Relaxed crystal structures

LaAu3Zn5 (P63/mmc), relaxed in r2SCAN:
{"group": "P6_3/mmc", "cell": {"a": 4.396, "c": 19.851}, "sites": [["La", "2a", 0, 0, 0], ["Au", "2c", "1/3", "2/3", 0.25], ["Au", "4f", "1/3", "2/3", 0.1015], ["Zn", "2d", "1/3", "2/3", 0.75], ["Zn", "4e", 0, 0, 0.1773], ["Zn", "4f", "1/3", "2/3", 0.6144]]}

LaAu3Zn5 (Pnma), relaxed in r2SCAN:
{"group": "Pnma", "cell": {"a": 20.994, "b": 4.269, "c": 7.352}, "sites": [["La", "4c", 0.1409, 0.25, 0.8895], ["Zn", "4c", 0.3024, 0.25, 0.7204], ["Zn", "4c", 0.4951, 0.25, 0.3619], ["Zn", "4c", 0.0182, 0.25, 0.6022], ["Zn", "4c", 0.1126, 0.25, 0.3552], ["Zn", "4c", 0.2871, 0.25, 0.0984], ["Au", "4c", 0.409, 0.25, 0.0876], ["Au", "4c", 0.2363, 0.25, 0.4135], ["Au", "4c", 0.4265, 0.25, 0.6605]]}

LaAu3Zn5 (Pnma), relaxed in r2SCAN:
{"group": "Pnma", "cell": {"a": 13.113, "b": 4.258, "c": 11.795}, "sites": [["La", "4c", 0.2044, 0.25, 0.6104], ["Au", "4c", 0.3888, 0.75, 0.6206], ["Au", "4c", 0.1046, 0.75, 0.7842], ["Au", "4c", 0.1232, 0.75, 0.4195], ["Zn", "4c", 0.4779, 0.25, 0.7261], ["Zn", "4c", 0.4375, 0.25, 0.5015], ["Zn", "4c", 0.1748, 0.25, 0.9045], ["Zn", "4c", 1.0029, 0.25, 0.4054], ["Zn", "4c", 0.1995, 0.25, 0.3161]]}

LaAu3Zn5 (P4/mmm), relaxed in r2SCAN:
{"group": "P4/mmm", "cell": {"a": 4.218, "c": 9.201}, "sites": [["La", "1a", 0, 0, 0], ["Au", "2h", 0.5, 0.5, 0.1496], ["Zn", "4i", 0, 0.5, 0.3155], ["Au", "1b", 0, 0, 0.5], ["Zn", "1d", 0.5, 0.5, 0.5]]}

LaAu3Zn5 (P63/m), relaxed in r2SCAN:
{"group": "P6_3/m", "cell": {"a": 16.198, "c": 4.337}, "sites": [["La", "6h", 0.2903, 0.3923, 0.25], ["Au", "6h", 0.3104, 0.5505, 0.75], ["Au", "6h", 0.4323, 0.3705, 0.75], ["Au", "6h", 0.1194, 0.2322, 0.75], ["Zn", "6h", 0.4173, 0.6467, 0.25], ["Zn", "6h", 0.404, 0.2648, 0.25], ["Zn", "6h", 0.5306, 0.4547, 0.25], ["Zn", "6h", 0.0648, 0.1158, 0.25], ["Zn", "6h", 0.0529, 0.2717, 0.25]]}

LaAu3Zn5 (P4/nmm), relaxed in r2SCAN:
{"group": "P4/nmm", "origin": 2, "cell": {"a": 4.384, "c": 16.948}, "sites": [["La", "2c", 0.25, 0.25, 0.1577], ["Au", "2a", 0.75, 0.25, 0], ["Zn", "2c", 0.25, 0.25, 0.9171], ["Au", "2c", 0.25, 0.25, 0.7678], ["Zn", "4f", 0.75, 0.25, 0.3149], ["Au", "2c", 0.25, 0.25, 0.4078], ["Zn", "2c", 0.25, 0.25, 0.5948], ["Zn", "2b", 0.75, 0.25, 0.5]]}

LaAu3Zn5 (P4/nmm), no spin, relaxed in r2SCAN:
{"group": "P4/nmm", "origin": 2, "cell": {"a": 4.153, "c": 18.982}, "sites": [["La", "2c", 0.25, 0.25, 0.16], ["Zn", "2a", 0.75, 0.25, 0], ["Au", "2c", 0.25, 0.25, 0.9152], ["Au", "2c", 0.25, 0.25, 0.7681], ["Zn", "4f", 0.75, 0.25, 0.3157], ["Au", "2c", 0.25, 0.25, 0.4078], ["Zn", "2c", 0.25, 0.25, 0.5921], ["Zn", "2b", 0.75, 0.25, 0.5]]}

LaAu3Zn5 (P21/m), relaxed in r2SCAN:
{"group": "P2_1/m", "cell": {"a": 10.775, "b": 4.289, "c": 7.266, "beta": 100.69}, "sites": [["La", "2e", 0.2837, 0.25, 0.1928], ["Zn", "2e", 0.5793, 0.25, 0.4601], ["Zn", "2e", 0.606, 0.25, 0.0969], ["Zn", "2e", 0.228, 0.25, 0.7028], ["Zn", "2e", 0.9942, 0.25, 0.8607], ["Zn", "2e", 0.0372, 0.25, 0.4064], ["Au", "2e", 0.5237, 0.75, 0.2449], ["Au", "2e", 0.1477, 0.75, 0.8821], ["Au", "2e", 0.1781, 0.75, 0.4613]]}

LaAu3Zn5 (Cmcm), relaxed in r2SCAN:
{"group": "Cmcm", "cell": {"a": 4.217, "b": 13.2, "c": 12.265}, "sites": [["La", "4c", 0, 0.1774, 0.25], ["Zn", "4a", 0, 0, 0], ["Zn", "8f", 0, 0.4368, 0.1465], ["Zn", "8f", 0, 0.8071, 0.0465], ["Au", "4c", 0, 0.8671, 0.25], ["Au", "8f", 0, 0.6151, 0.0636]]}

LaAu3Zn5 (P4mm), relaxed in r2SCAN:
{"group": "P4mm", "cell": {"a": 4.333, "c": 8.703}, "sites": [["La", "1a", 0, 0, 0], ["Au", "1b", 0.5, 0.5, 0.144], ["Zn", "2c", 0.5, 0, 0.3152], ["Au", "1a", 0, 0, 0.5039], ["Au", "1b", 0.5, 0.5, 0.5067], ["Zn", "2c", 0.5, 0, 0.6975], ["Zn", "1b", 0.5, 0.5, 0.8507]]}

LaAg3Zn5 (Pnma), no spin, relaxed in r2SCAN:
{"group": "Pnma", "cell": {"a": 13.224, "b": 4.34, "c": 11.529}, "sites": [["La", "4c", 0.2099, 0.25, 0.6188], ["Ag", "4c", 0.3972, 0.75, 0.6383], ["Ag", "4c", 0.106, 0.75, 0.7949], ["Ag", "4c", 0.1236, 0.75, 0.4247], ["Zn", "4c", 0.4902, 0.25, 0.7373], ["Zn", "4c", 0.4436, 0.25, 0.5163], ["Zn", "4c", 0.1724, 0.25, 0.9182], ["Zn", "4c", 1.0058, 0.25, 0.3991], ["Zn", "4c", 0.2032, 0.25, 0.3307]]}

LaAg3Zn5 (P4/mmm), no spin, relaxed in r2SCAN:
{"group": "P4/mmm", "cell": {"a": 4.314, "c": 8.875}, "sites": [["La", "1a", 0, 0, 0], ["Ag", "2h", 0.5, 0.5, 0.1527], ["Zn", "4i", 0, 0.5, 0.3184], ["Ag", "1b", 0, 0, 0.5], ["Zn", "1d", 0.5, 0.5, 0.5]]}

LaAu3Zn5 (Pnma), relaxed in r2SCAN:
{"group": "Pnma", "cell": {"a": 8.606, "b": 5.307, "c": 27.83}, "sites": [["La", "4c", 0.2353, 0.25, 0.0253], ["La", "4c", 0.2384, 0.25, 0.3249], ["Au", "4c", 0.0763, 0.25, 0.8059], ["Au", "4c", 0.0899, 0.25, 0.5071], ["Au", "4c", 0.1173, 0.25, 0.2152], ["Au", "4c", 0.3592, 0.25, 0.1344], ["Au", "4c", 0.4417, 0.25, 0.5395], ["Au", "4c", 0.447, 0.25, 0.8431], ["Zn", "4c", 0.1789, 0.25, 0.8998], ["Zn", "4c", 0.1897, 0.25, 0.6004], ["Zn", "4c", 0.3405, 0.25, 0.7524], ["Zn", "4c", 0.3538, 0.25, 0.4451], ["Zn", "8d", 0.0688, 0.0131, 0.1272], ["Zn", "8d", 0.0703, 0.0061, 0.4249], ["Zn", "8d", 0.0989, 0.5125, 0.7225]]}
